Relaxed structures from a DFT study of these cases:
- the reaction Hf(CF3COO)3* + CF3COOH(g) → Hf(CF3COO)4* + H* (on O) at a top Hf atom (originally bonded to 5 O) on bare amorphous HfO2
- the reaction Hf(CF3COO)4* + 4 H* (on O) → Hf vacancy holding 4 H + Hf(CF3COO)4(g) at a top Hf atom (originally bonded to 5 O) on bare amorphous HfO2
- the reaction Hf* + 4 CF3COOH(g) → Hf vacancy holding 4 H + Hf(CF3COO)4(g) at a top Hf atom (originally bonded to 5 O) on bare amorphous HfO2
- a top Hf atom (originally bonded to 5 O) carrying 3 CF3COO (the surface has 3 H on its O atoms) on bare amorphous HfO2
- a top Hf atom (originally bonded to 5 O) carrying 4 CF3COO (the surface has 4 H on its O atoms) on bare amorphous HfO2

They can include metastable forms and reference structures, such as a clean host or a free molecule. Learned potentials proposed many of the starting structures, and made any amorphous part.

A slab (C8F12H10Hf28O67), relaxed in r2SCAN+rVV10 with the first 49 atoms held:
125
Lattice="11.0452 0 0 -0.3012 10.8186 0 0 0 30" pbc="T T F"
H 3.936 6.808 6
O 4.147 7.473 6.655
H 0.503 1.544 7.021
H 2.618 3.776 7.005
O 1.034 0.885 7.479
O 1.971 3.436 7.627
H 6.892 8.544 7.691
O 1.544 9.102 7.87
O 9.528 8.735 8.066
Hf 3.057 7.979 8.209
H 4.377 10.627 8.22
O 2.018 6.307 8.3
O 4.565 9.685 8.312
O 6.901 8.257 8.61
Hf -0.088 9.996 8.559
O 10.165 4.413 8.75
Hf 2.333 1.742 8.914
O 4.261 1.958 8.916
Hf 1.026 4.792 8.981
H 6.879 6.044 8.958
O 9.872 0.572 9.287
O 6.962 5.309 9.578
O 7.571 2.533 9.751
Hf 8.725 8.243 9.782
O 1.72 0.124 9.932
Hf 5.617 9.168 10.042
O 1.548 3.061 10.13
Hf 8.717 4.309 10.109
O 3.958 7.954 10.117
Hf 5.618 2.347 10.356
O 9.403 6.454 10.389
O 10.53 9.066 10.431
O 5.564 0.263 10.567
Hf 8.797 1.012 10.78
O 7.66 9.826 10.836
O 0.983 5.385 10.872
O 5.046 4.194 10.951
O 6.887 7.56 10.973
O 9.74 2.813 11.216
Hf 6.206 5.764 11.69
O 1.466 8.172 11.661
Hf 0.733 10.249 11.7
Hf -0.152 6.857 11.828
Hf 0.517 3.438 11.92
O 7.726 4.499 11.956
O 4.279 2.079 12.061
O 6.846 1.814 12.203
Hf 3.387 7.977 12.179
O 5.192 9.052 12.168
O 9.967 0.219 12.259
O 1.016 1.5 12.365
O 4.204 6.125 12.413
O 2.814 10.166 12.569
Hf 5.156 0.299 12.659
O 10.366 5.003 12.659
O 9.342 8.172 12.692
Hf 7.361 8.709 12.739
Hf 4.019 3.927 12.78
O 2.092 4.074 13.213
O 6.796 6.839 13.409
O 6.684 10.479 13.526
Hf 7.512 3.146 13.579
O 0.436 9.903 13.688
O 5.768 4.31 13.827
O 0.206 6.959 13.892
Hf 10.781 1.073 13.996
O 3.11 8.203 14.25
O 8.838 1.78 14.294
O 0.032 3.14 14.305
O 4.455 0.161 14.575
O 3.842 2.844 14.611
O 8.376 4.819 14.566
Hf 10.417 5.217 14.699
Hf 10.117 8.543 14.672
Hf 2.231 10.122 14.733
O 7.918 8.69 14.839
H 3.297 7.497 14.876
O 1.614 1.16 15.051
Hf 7.964 0.096 15.18
O 6.441 2.045 15.191
Hf 1.958 3.19 15.163
Hf 7.489 6.538 15.246
O 9.622 10.518 15.333
O 9.441 6.849 15.701
O 1.095 5.028 15.846
O 5.37 7.138 15.816
Hf 5.204 3.703 15.894
O 0.821 8.986 15.863
O 3.526 4.695 16.316
Hf 5.132 0.69 16.38
O 6.701 5.048 16.615
H 0.934 8.572 16.733
O 3.166 10.255 16.71
O 6.481 10.583 16.728
O 9.768 4.277 16.784
C 4.849 7.253 16.94
H 7.453 4.568 17.003
O 3.629 7.165 17.219
O 4.874 2.388 17.312
O 1.966 2.536 17.371
Hf 2.139 5.557 17.454
H 2.598 10.241 17.486
F 7.076 7.637 17.699
C 10.276 4.245 17.918
O 0.99 7.414 17.903
C 5.789 7.538 18.139
C 2.515 2.886 18.44
O 0.286 4.764 18.359
F 9.696 2.076 18.636
F 5.472 8.673 18.749
F 8.161 3.603 18.811
O 2.792 4.057 18.791
C 9.488 3.371 18.928
F 5.733 6.547 19.024
F 3.212 0.669 19.087
C 1.406 7.459 19.106
F 0.693 9.705 19.185
C 2.733 1.839 19.555
O 2.162 6.593 19.562
C 0.908 8.633 19.967
F 1.543 1.59 20.12
F 9.834 3.582 20.189
F 3.568 2.273 20.483
F 10.798 8.307 20.553
F 1.791 8.96 20.902

A slab (C8F12H10Hf28O67), relaxed in r2SCAN+rVV10 with the first 49 atoms held:
125
Lattice="11.0452 0 0 -0.3012 10.8186 0 0 0 30" pbc="T T F"
H 3.936 6.808 6
O 4.147 7.473 6.655
H 0.503 1.544 7.021
H 2.618 3.776 7.005
O 1.034 0.885 7.479
O 1.971 3.436 7.627
H 6.892 8.544 7.691
O 1.544 9.102 7.87
O 9.528 8.735 8.066
Hf 3.057 7.979 8.209
H 4.377 10.627 8.22
O 2.018 6.307 8.3
O 4.565 9.685 8.312
O 6.901 8.257 8.61
Hf -0.088 9.996 8.559
O 10.165 4.413 8.75
Hf 2.333 1.742 8.914
O 4.261 1.958 8.916
Hf 1.026 4.792 8.981
H 6.879 6.044 8.958
O 9.872 0.572 9.287
O 6.962 5.309 9.578
O 7.571 2.533 9.751
Hf 8.725 8.243 9.782
O 1.72 0.124 9.932
Hf 5.617 9.168 10.042
O 1.548 3.061 10.13
Hf 8.717 4.309 10.109
O 3.958 7.954 10.117
Hf 5.618 2.347 10.356
O 9.403 6.454 10.389
O 10.53 9.066 10.431
O 5.564 0.263 10.567
Hf 8.797 1.012 10.78
O 7.66 9.826 10.836
O 0.983 5.385 10.872
O 5.046 4.194 10.951
O 6.887 7.56 10.973
O 9.74 2.813 11.216
Hf 6.206 5.764 11.69
O 1.466 8.172 11.661
Hf 0.733 10.249 11.7
Hf -0.152 6.857 11.828
Hf 0.517 3.438 11.92
O 7.726 4.499 11.956
O 4.279 2.079 12.061
O 6.846 1.814 12.203
Hf 3.387 7.977 12.179
O 5.192 9.052 12.168
O 9.968 0.211 12.265
O 1.017 1.494 12.369
O 4.2 6.129 12.405
O 10.348 5.003 12.639
O 2.812 10.169 12.572
Hf 5.153 0.298 12.659
O 9.343 8.172 12.701
Hf 7.366 8.715 12.737
Hf 4.013 3.931 12.768
O 2.086 4.078 13.196
O 6.784 6.858 13.416
O 6.679 10.476 13.539
Hf 7.502 3.137 13.589
O 0.454 9.89 13.702
O 5.758 4.333 13.799
O 0.202 6.958 13.881
Hf 10.782 1.065 13.999
O 8.833 1.761 14.305
O 0.021 3.137 14.275
O 3.152 8.214 14.258
O 4.449 0.196 14.57
O 3.828 2.864 14.614
O 8.347 4.829 14.559
Hf 10.385 5.21 14.666
Hf 10.14 8.535 14.688
O 7.935 8.701 14.848
Hf 2.249 10.122 14.751
H 3.571 7.594 14.866
O 1.608 1.164 15.066
Hf 1.944 3.202 15.141
Hf 7.977 0.075 15.192
O 6.422 2.103 15.172
Hf 7.489 6.564 15.25
O 9.647 10.507 15.359
O 9.444 6.841 15.7
O 1.085 5.068 15.758
O 5.386 7.219 15.846
Hf 5.187 3.785 15.87
O 0.87 8.877 15.914
O 3.536 4.828 16.236
Hf 5.126 0.774 16.366
O 6.69 5.1 16.623
O 9.781 4.229 16.716
O 3.176 10.337 16.712
O 6.466 10.643 16.727
H 0.82 9.062 16.87
H 7.419 4.611 17.039
C 4.919 7.309 17.001
O 4.872 2.486 17.294
Hf 2.097 5.698 17.314
O 3.718 7.221 17.34
O 1.99 2.716 17.358
H 2.634 10.22 17.509
F 7.184 7.668 17.651
C 10.284 4.29 17.854
C 5.916 7.572 18.159
O 0.268 4.878 18.256
C 2.532 3.103 18.418
O 1.35 7.251 18.456
O 1.342 9.473 18.604
F 9.608 2.174 18.658
O 2.766 4.299 18.736
F 5.637 8.703 18.788
C 9.501 3.485 18.922
F 8.185 3.804 18.858
F 5.905 6.578 19.037
C 1.635 8.361 19.016
F 3.323 0.934 19.077
C 2.795 2.073 19.538
F 1.612 1.783 20.099
F 9.92 3.707 20.157
F 3.199 7.161 20.362
C 2.378 8.222 20.37
F 3.603 2.56 20.468
F 3.101 9.307 20.637
F 1.485 8.05 21.353

A slab (C8F12H10Hf28O67), relaxed in r2SCAN+rVV10 with the first 49 atoms held:
125
Lattice="11.0452 0 0 -0.3012 10.8186 0 0 0 30" pbc="T T F"
H 3.936 6.808 6
O 4.147 7.473 6.655
H 0.503 1.544 7.021
H 2.618 3.776 7.005
O 1.034 0.885 7.479
O 1.971 3.436 7.627
H 6.892 8.544 7.691
O 1.544 9.102 7.87
O 9.528 8.735 8.066
Hf 3.057 7.979 8.209
H 4.377 10.627 8.22
O 2.018 6.307 8.3
O 4.565 9.685 8.312
O 6.901 8.257 8.61
Hf -0.088 9.996 8.559
O 10.165 4.413 8.75
Hf 2.333 1.742 8.914
O 4.261 1.958 8.916
Hf 1.026 4.792 8.981
H 6.879 6.044 8.958
O 9.872 0.572 9.287
O 6.962 5.309 9.578
O 7.571 2.533 9.751
Hf 8.725 8.243 9.782
O 1.72 0.124 9.932
Hf 5.617 9.168 10.042
O 1.548 3.061 10.13
Hf 8.717 4.309 10.109
O 3.958 7.954 10.117
Hf 5.618 2.347 10.356
O 9.403 6.454 10.389
O 10.53 9.066 10.431
O 5.564 0.263 10.567
Hf 8.797 1.012 10.78
O 7.66 9.826 10.836
O 0.983 5.385 10.872
O 5.046 4.194 10.951
O 6.887 7.56 10.973
O 9.74 2.813 11.216
Hf 6.206 5.764 11.69
O 1.466 8.172 11.661
Hf 0.733 10.249 11.7
Hf -0.152 6.857 11.828
Hf 0.517 3.438 11.92
O 7.726 4.499 11.956
O 4.279 2.079 12.061
O 6.846 1.814 12.203
Hf 3.387 7.977 12.179
O 5.192 9.052 12.168
O 9.946 0.19 12.27
O 0.993 1.484 12.367
O 4.195 6.121 12.419
O 2.814 10.172 12.564
Hf 5.151 0.296 12.659
O 10.373 5.011 12.655
O 9.356 8.163 12.706
Hf 7.373 8.716 12.732
Hf 4.025 3.94 12.794
O 2.084 4.028 13.174
O 6.827 6.844 13.387
Hf 7.493 3.135 13.607
O 6.661 10.464 13.556
O 0.451 9.879 13.703
O 5.777 4.343 13.835
O 0.242 6.961 13.883
Hf 10.746 1.044 13.988
O 3.138 8.241 14.232
O 8.811 1.731 14.319
O -0.015 3.129 14.283
O 4.409 0.27 14.561
O 8.422 4.793 14.559
O 3.807 3.03 14.727
Hf 10.461 5.228 14.682
Hf 10.155 8.537 14.687
O 7.95 8.693 14.84
Hf 2.247 10.124 14.751
H 3.336 7.595 14.918
O 1.57 1.131 15.038
Hf 1.876 3.139 15.134
Hf 7.972 0.039 15.206
O 6.416 2.115 15.198
Hf 7.533 6.527 15.211
O 9.654 10.493 15.373
O 1.244 5.047 15.746
O 9.47 6.844 15.68
O 5.516 7.245 15.764
O 0.91 8.801 15.918
Hf 5.223 3.822 15.99
Hf 5.127 0.792 16.369
O 3.773 4.993 16.631
O 6.809 5.096 16.636
O 3.144 10.403 16.71
O 6.443 10.611 16.721
O 9.863 4.44 16.825
C 4.863 7.476 16.796
O 3.61 7.546 16.86
H 0.929 8.919 16.891
H 7.573 4.584 16.953
O 4.9 2.469 17.35
O 1.912 2.63 17.261
Hf 2.201 5.916 17.297
H 2.656 10.149 17.511
C 10.221 5.049 17.852
F 6.967 7.741 17.873
O 0.106 5.879 18
C 5.642 7.677 18.119
C 2.174 3.113 18.382
O 1.45 9.135 18.552
O 2.232 4.328 18.685
F 5.267 8.789 18.74
F 8.382 3.946 18.915
F 5.415 6.639 18.928
C 9.414 4.774 19.146
O 2.217 7.092 19.075
F 2.981 1.014 19.182
C 1.897 8.291 19.331
C 2.344 2.126 19.561
F 8.923 5.916 19.637
F 1.121 1.781 19.989
F 10.2 4.213 20.067
F 3.012 2.68 20.562
C 2.158 8.74 20.79
F 3.39 9.283 20.853
F 1.279 9.666 21.17
F 2.106 7.725 21.65

A slab (C8F12H10Hf28O67), relaxed in r2SCAN+rVV10 with the first 49 atoms held:
125
Lattice="11.0452 0 0 -0.3012 10.8186 0 0 0 30" pbc="T T F"
H 3.936 6.808 6
O 4.147 7.473 6.655
H 0.503 1.544 7.021
H 2.618 3.776 7.005
O 1.034 0.885 7.479
O 1.971 3.436 7.627
H 6.892 8.544 7.691
O 1.544 9.102 7.87
O 9.528 8.735 8.066
Hf 3.057 7.979 8.209
H 4.377 10.627 8.22
O 2.018 6.307 8.3
O 4.565 9.685 8.312
O 6.901 8.257 8.61
Hf -0.088 9.996 8.559
O 10.165 4.413 8.75
Hf 2.333 1.742 8.914
O 4.261 1.958 8.916
Hf 1.026 4.792 8.981
H 6.879 6.044 8.958
O 9.872 0.572 9.287
O 6.962 5.309 9.578
O 7.571 2.533 9.751
Hf 8.725 8.243 9.782
O 1.72 0.124 9.932
Hf 5.617 9.168 10.042
O 1.548 3.061 10.13
Hf 8.717 4.309 10.109
O 3.958 7.954 10.117
Hf 5.618 2.347 10.356
O 9.403 6.454 10.389
O 10.53 9.066 10.431
O 5.564 0.263 10.567
Hf 8.797 1.012 10.78
O 7.66 9.826 10.836
O 0.983 5.385 10.872
O 5.046 4.194 10.951
O 6.887 7.56 10.973
O 9.74 2.813 11.216
Hf 6.206 5.764 11.69
O 1.466 8.172 11.661
Hf 0.733 10.249 11.7
Hf -0.152 6.857 11.828
Hf 0.517 3.438 11.92
O 7.726 4.499 11.956
O 4.279 2.079 12.061
O 6.846 1.814 12.203
Hf 3.387 7.977 12.179
O 5.192 9.052 12.168
O 9.966 0.217 12.264
O 1.011 1.506 12.357
O 4.205 6.13 12.401
O 2.804 10.194 12.548
Hf 5.161 0.296 12.64
O 10.342 5.018 12.63
O 9.348 8.161 12.707
Hf 3.989 3.922 12.766
Hf 7.362 8.694 12.751
O 2.057 4.125 13.224
O 6.796 6.83 13.44
O 6.687 10.469 13.539
Hf 7.518 3.145 13.593
O 0.444 9.903 13.689
O 5.753 4.308 13.767
O 0.243 6.964 13.88
Hf 10.779 1.074 13.993
O 3.152 8.226 14.247
O 8.804 1.73 14.308
O -0.007 3.144 14.27
O 4.478 0.132 14.558
O 3.816 2.846 14.589
Hf 10.438 5.251 14.642
O 8.422 4.751 14.661
Hf 10.139 8.534 14.686
Hf 2.235 10.135 14.728
H 3.8 7.797 14.836
O 7.954 8.708 14.853
O 1.624 1.173 15.018
Hf 8.008 0.02 15.192
O 6.384 2.152 15.231
Hf 1.925 3.221 15.156
Hf 7.47 6.518 15.305
O 9.671 10.507 15.357
O 9.468 6.822 15.693
Hf 5.205 3.856 15.825
O 5.266 7.575 15.831
O 0.854 8.991 15.865
O 0.899 4.943 16.011
O 3.38 4.664 16.193
Hf 5.16 0.765 16.293
O 6.394 5.277 16.416
H 1.011 8.42 16.633
O 3.156 10.43 16.743
O 6.458 10.625 16.71
C 4.839 7.368 16.98
O 1.463 2.634 17.287
O 3.651 7.118 17.323
F 9.627 2.364 17.374
O 4.851 2.466 17.361
Hf 2.2 5.51 17.532
H 2.586 10.369 17.516
F 7.127 7.617 17.635
O 0.839 7.213 17.742
C 0.658 3.134 18.107
C 5.853 7.524 18.142
H 4.532 2.557 18.329
C 10.46 2.283 18.445
F 10.774 1.003 18.621
O 0.73 4.278 18.603
F 5.614 8.655 18.803
O 3.426 4.591 18.929
F 5.825 6.518 18.998
C 1.122 7.46 18.969
F 10.344 8.978 19.101
F 1.32 9.781 19.172
F 9.809 2.725 19.51
O 1.886 6.746 19.611
C 0.525 8.748 19.563
O 4.159 2.676 19.782
C 3.69 3.805 19.892
F 0.502 8.725 20.884
C 3.386 4.359 21.304
F 2.056 4.45 21.463
F 3.918 5.575 21.455
F 3.868 3.564 22.255
